Relaxed surfaces of LiSbO3 (Pnna)

Miller indices refer to the conventional cell with roughly a = 5.2 Å, b = 4.9 Å, c = 8.5 Å. A slab's termination, or an adsorbate's site, needn't be the most stable one. Unless it was free, the lattice is the bulk crystal's, which may come from another functional.

A (011) slab (12 Li, 36 O and 12 Sb atoms), relaxed in r2SCAN+rVV10 with the first 24 atoms held:
60
Lattice="5.1903 0 0 0 9.8007 0 0 0 26.8796" pbc="T T F"
Li 3.893 0.236 11.299
Li 1.298 5.136 11.299
O 4.798 2.393 11.36
O 0.392 7.293 11.36
O 2.203 3.595 12.047
O 2.988 8.495 12.047
Sb 1.298 1.791 12.187
Sb 3.893 6.692 12.187
O 0.461 0.04 12.586
O 4.729 4.94 12.586
Sb 3.893 3.189 12.985
Sb 1.298 8.09 12.985
O 2.988 1.385 13.125
O 2.203 6.286 13.125
O 0.392 2.588 13.811
O 4.798 7.488 13.811
Li 1.298 4.744 13.873
Li 3.893 9.645 13.873
O 3.056 3.735 14.696
O 2.134 8.636 14.696
Li 1.298 2.726 15.519
Li 3.893 7.627 15.519
O 0.392 4.883 15.581
O 4.798 9.783 15.581
O 4.849 4.741 7.214
O 0.341 9.641 7.214
O 2.999 0.947 7.743
O 2.191 5.847 7.743
Sb 1.22 4.183 8.194
Sb 3.97 9.083 8.194
O 0.546 2.388 8.372
O 4.644 7.288 8.372
Sb 1.351 0.638 8.751
Sb 3.84 5.538 8.751
O 2.933 3.747 9.008
O 2.258 8.648 9.008
Li 3.953 2.235 9.562
Li 1.237 7.136 9.562
O 4.87 0.098 9.71
O 0.321 4.998 9.71
O 2.154 1.227 10.469
O 3.037 6.128 10.469
O 2.22 1.163 16.193
O 2.97 6.064 16.193
Sb 3.9 4.289 16.373
Sb 1.29 9.19 16.373
O 4.772 2.55 16.783
O 0.418 7.451 16.783
Sb 3.903 0.823 17.241
Sb 1.287 5.724 17.241
O 2.256 3.881 17.425
O 2.935 8.781 17.425
O 0.438 0.182 18.039
Li 1.482 2.145 17.958
O 4.752 5.083 18.039
Li 3.708 7.045 17.958
O 3.042 1.341 18.85
O 2.148 6.242 18.85
Li 3.171 4.698 19.119
Li 2.019 9.598 19.119

A (011) slab (24 Li, 72 O and 24 Sb atoms), relaxed in r2SCAN+rVV10:
120
Lattice="9.8007 0 0 0 10.3805 0 0 0 26.9414" pbc="T T F"
O 8.336 2.114 7.191
O 3.436 8.267 7.191
Li 7.688 3.716 7.792
Li 2.787 6.664 7.792
O 4.707 0.462 7.972
O 9.608 9.918 7.972
Li 2.705 1.143 8.079
O 9.661 4.872 8.131
O 4.76 5.508 8.131
Li 7.605 9.237 8.079
O 1.141 2.195 8.628
O 6.042 8.186 8.628
Sb 9.05 1.315 8.686
O 5.936 3.024 8.734
O 1.036 7.357 8.734
Sb 4.15 9.065 8.686
Sb 4.255 3.977 9.199
O 2.439 4.686 9.22
O 7.339 5.694 9.22
Sb 9.156 6.404 9.199
O 7.32 0.41 9.271
O 2.419 9.971 9.271
Sb 5.583 1.24 9.571
Sb 0.682 9.141 9.571
Sb 0.709 3.798 9.654
Sb 5.609 6.583 9.654
O 3.739 2.203 9.757
O 8.639 8.178 9.757
O 8.753 2.943 9.883
O 3.852 7.438 9.883
O 0.055 0.425 10.384
O 4.955 9.955 10.384
Li 2.225 1.231 10.54
Li 7.125 9.149 10.54
Li 7.208 3.789 10.607
Li 2.307 6.591 10.607
O 5.06 4.903 10.674
O 0.159 5.477 10.674
O 6.116 2.109 11.313
O 1.216 8.272 11.313
O 1.306 3.028 11.367
O 6.207 7.353 11.367
Li 0.149 1.361 12.03
Li 5.05 9.02 12.03
O 2.381 0.389 12.237
O 7.281 9.992 12.237
O 7.331 4.795 12.269
O 2.431 5.586 12.269
Li 5.197 3.935 12.362
Li 0.297 6.446 12.362
O 3.599 2.981 12.924
O 8.499 7.399 12.924
Sb 6.666 1.299 13.035
O 8.489 2.199 12.953
O 3.589 8.181 12.953
Sb 1.765 9.082 13.035
Sb 1.814 3.893 13.081
Sb 6.714 6.487 13.081
O 4.912 0.476 13.436
O 0.012 9.904 13.436
O 0.068 4.714 13.505
O 4.968 5.667 13.505
Sb 3.167 1.297 13.86
Sb 8.115 3.892 13.907
Sb 3.215 6.489 13.907
Sb 8.067 9.083 13.86
O 1.382 2.209 14.017
O 6.292 2.991 13.988
O 1.392 7.389 13.988
O 6.282 8.171 14.017
Li 9.584 1.255 14.58
Li 4.684 9.125 14.58
O 7.45 0.395 14.673
O 2.6 4.802 14.705
O 7.5 5.579 14.705
O 2.55 9.985 14.673
Li 4.831 3.83 14.912
Li 9.732 6.551 14.912
O 3.674 2.163 15.575
O 8.665 3.081 15.629
O 3.764 7.299 15.629
O 8.575 8.218 15.575
O 9.722 0.287 16.268
Li 7.573 1.401 16.335
Li 2.673 8.98 16.335
O 4.821 10.093 16.268
Li 2.756 3.959 16.401
Li 7.656 6.422 16.401
O 4.926 4.765 16.557
O 0.025 5.616 16.557
O 6.028 2.247 17.058
O 1.128 8.133 17.058
O 1.241 2.987 17.185
O 6.142 7.393 17.185
Sb 4.272 1.393 17.288
Sb 9.172 8.988 17.288
Sb 9.199 3.95 17.37
Sb 4.298 6.43 17.37
O 2.541 0.504 17.721
Sb 0.725 1.213 17.743
O 7.461 4.781 17.67
O 2.561 5.6 17.67
Sb 5.625 9.167 17.743
O 7.442 9.877 17.721
O 8.845 2.167 18.208
O 3.944 8.214 18.208
O 3.839 2.995 18.314
Sb 5.731 3.875 18.256
Sb 0.831 6.506 18.256
O 8.739 7.385 18.314
O 5.12 0.318 18.811
O 0.22 10.063 18.811
Li 2.276 4.047 18.863
Li 7.176 6.334 18.863
O 0.273 4.728 18.969
O 5.174 5.652 18.969
Li 7.094 1.474 19.149
Li 2.193 8.906 19.149
O 6.445 3.077 19.75
O 1.545 7.304 19.75

A (012) slab (16 Li, 48 O and 16 Sb atoms), relaxed in r2SCAN+rVV10 with the first 28 atoms held:
80
Lattice="5.1903 0 0 0 12.9197 0 0 0 26.7898" pbc="T T F"
Sb 1.298 4.101 11.188
Li 1.298 7.553 11.442
O 4.798 12.611 11.383
O 2.203 5.852 11.646
O 2.988 3.411 11.942
Li 3.893 1.71 12.146
O 0.392 9.571 12.205
Sb 3.893 5.162 12.4
O 2.134 0.487 12.594
O 4.729 6.947 12.594
Sb 3.893 8.733 12.789
O 0.392 4.323 12.984
Li 3.893 12.185 13.043
O 2.988 10.483 13.247
O 2.203 8.043 13.543
Li 1.298 6.341 13.747
O 4.798 1.283 13.806
Sb 1.298 9.793 14.001
O 3.056 5.119 14.195
O 0.461 11.579 14.195
Sb 1.298 0.445 14.39
Li 1.298 3.896 14.644
O 4.798 8.955 14.585
O 2.203 2.195 14.847
O 2.988 12.674 15.144
Li 3.893 10.973 15.348
O 0.392 5.915 15.406
Sb 3.893 1.505 15.601
O 1.857 2.742 6.74
O 1.14 5.948 7.166
O 4.984 8.506 7.414
Li 2.084 1.007 7.533
Sb 1.057 4.065 7.702
O 3.065 12.338 7.842
O 4.471 3.862 8.141
Sb 1.358 7.634 8.122
Li 1.529 11.271 8.244
O 2.305 9.387 8.259
O 3.069 7.029 8.805
O 0.451 0.297 8.982
Li 3.711 5.298 9.11
Sb 3.981 8.804 9.155
O 2.072 4.196 9.372
O 4.825 10.548 9.409
Sb 3.915 12.376 9.515
Li 3.934 2.86 9.704
O 0.409 7.798 9.814
O 2.978 1.235 10.008
O 2.256 11.687 10.42
O 4.812 4.982 10.628
Li 1.303 10.118 10.657
Sb 1.313 0.503 10.786
O 0.477 2.327 10.927
O 3.104 8.784 10.954
O 2.087 9.742 15.836
O 4.713 3.279 15.863
Sb 3.877 5.103 16.004
Li 3.887 8.408 16.133
O 0.378 0.625 16.162
O 2.935 6.839 16.369
O 2.212 4.372 16.782
O 4.781 10.728 16.976
Li 1.256 2.746 17.086
Sb 1.275 6.15 17.275
O 3.118 1.41 17.418
O 0.365 7.978 17.381
Sb 1.209 9.722 17.634
Li 1.479 0.309 17.68
O 4.739 5.309 17.808
O 2.122 11.497 17.984
Li 3.661 7.255 18.546
O 2.885 9.139 18.531
O 0.719 1.744 18.649
Sb 3.833 10.892 18.668
O 2.125 6.188 18.947
Sb 4.133 1.541 19.087
Li 3.106 4.599 19.256
O 0.207 10.02 19.376
O 4.05 12.578 19.624
O 3.333 2.865 20.05

A (001) slab (8 Li, 24 O and 8 Sb atoms), relaxed in r2SCAN+rVV10:
40
Lattice="4.8602 0 0 0 5.1903 0 0 0 31.3015" pbc="T T F"
O 1.224 4.399 7.072
Li 2.225 0.713 7.664
Sb 0.251 3.822 8.518
O 3.831 0.18 8.638
O 1.084 2.025 8.641
O 3.808 2.888 9.748
Sb 4.804 1.206 10.055
O 1.028 4.72 10.097
Li 2.563 3.903 10.881
O 3.575 0.445 11.395
O 1.11 2.081 11.423
Li 0.088 3.812 11.944
Sb 2.38 1.297 12.718
O 3.389 2.999 12.765
O 1.364 4.813 12.914
O 3.447 0.405 14.193
O 1.421 2.218 14.234
Sb 2.448 3.901 14.33
Li 4.86 1.293 15.169
O 3.695 3.063 15.604
O 1.265 4.722 15.698
Li 2.429 1.302 16.133
Sb 0.018 3.884 16.971
O 3.852 0.377 17.067
O 1.017 2.19 17.109
O 3.794 2.973 18.388
O 0.959 4.787 18.536
Sb 4.81 1.298 18.584
Li 2.518 3.973 19.358
O 3.54 0.514 19.879
O 1.144 2.15 19.906
Li 0.133 3.883 20.42
Sb 2.374 1.389 21.246
O 3.458 3.065 21.204
O 1.378 4.897 21.554
O 3.514 0.57 22.66
O 1.4 2.415 22.664
Sb 2.681 3.963 22.783
Li 4.655 1.882 23.638
O 3.654 3.386 24.23

A (011) slab (20 Li, 60 O and 20 Sb atoms), relaxed in r2SCAN+rVV10 with the first 40 atoms held:
100
Lattice="5.1903 0 0 0 9.8007 0 0 0 35.3206" pbc="T T F"
O 0.392 2.588 13.811
O 4.798 7.488 13.811
Li 1.298 4.744 13.873
Li 3.893 9.645 13.873
O 3.056 3.735 14.696
O 2.134 8.636 14.696
Li 1.298 2.726 15.519
Li 3.893 7.627 15.519
O 0.392 4.883 15.581
O 4.798 9.783 15.581
O 2.203 1.185 16.268
O 2.988 6.085 16.268
Sb 3.893 4.281 16.407
Sb 1.298 9.182 16.407
O 4.729 2.53 16.806
O 0.461 7.431 16.806
Sb 3.893 0.779 17.206
Sb 1.298 5.679 17.206
O 2.203 3.875 17.345
O 2.988 8.776 17.345
O 0.392 0.177 18.032
O 4.798 5.078 18.032
Li 1.298 2.334 18.094
Li 3.893 7.234 18.094
O 3.056 1.325 18.917
O 2.134 6.225 18.917
Li 1.298 0.316 19.74
Li 3.893 5.216 19.74
O 0.392 2.473 19.801
O 4.798 7.373 19.801
O 2.988 3.675 20.488
O 2.203 8.575 20.488
Sb 3.893 1.871 20.628
Sb 1.298 6.772 20.628
O 4.729 0.12 21.027
O 0.461 5.02 21.027
Sb 1.298 3.269 21.426
Sb 3.893 8.17 21.426
O 2.203 1.465 21.566
O 2.988 6.366 21.566
O 4.865 4.728 7.254
O 0.326 9.628 7.254
O 2.993 0.932 7.781
O 2.198 5.832 7.781
Sb 1.228 4.171 8.248
Sb 3.962 9.072 8.248
O 0.546 2.378 8.403
O 4.644 7.278 8.403
Sb 1.34 0.623 8.779
Sb 3.85 5.524 8.779
O 2.947 3.732 9.041
O 2.243 8.633 9.041
Li 3.958 2.209 9.557
Li 1.233 7.11 9.557
O 4.859 0.1 9.759
O 0.331 5 9.759
O 2.158 1.225 10.485
O 3.032 6.125 10.485
Li 3.875 0.313 11.407
O 4.807 2.41 11.357
Li 1.315 5.213 11.407
O 0.384 7.31 11.357
O 2.202 3.603 12.059
O 2.989 8.503 12.059
Sb 1.303 1.8 12.182
Sb 3.888 6.7 12.182
O 0.469 0.056 12.612
O 4.721 4.956 12.612
Sb 3.898 3.199 12.985
Sb 1.292 8.1 12.985
O 2.999 1.391 13.111
O 2.191 6.291 13.111
O 4.802 2.663 22.247
O 0.389 7.563 22.247
Li 3.87 4.859 22.362
Li 1.32 9.759 22.362
O 2.119 3.801 23.146
O 3.072 8.702 23.146
Li 3.903 2.774 23.927
Li 1.287 7.674 23.927
O 0.457 0.053 24.085
O 4.733 4.954 24.085
O 2.997 1.241 24.655
O 2.193 6.142 24.655
Sb 1.265 4.369 24.834
Sb 3.926 9.269 24.834
O 0.422 2.619 25.244
O 4.768 7.52 25.244
Sb 1.317 0.905 25.728
Sb 3.873 5.805 25.728
O 2.897 3.971 25.911
O 2.294 8.871 25.911
Li 3.731 2.249 26.407
Li 1.46 7.15 26.407
O 4.78 0.257 26.51
O 0.411 5.157 26.51
O 2.182 1.437 27.326
O 3.008 6.337 27.326
Li 1.982 4.787 27.589
Li 3.209 9.688 27.589
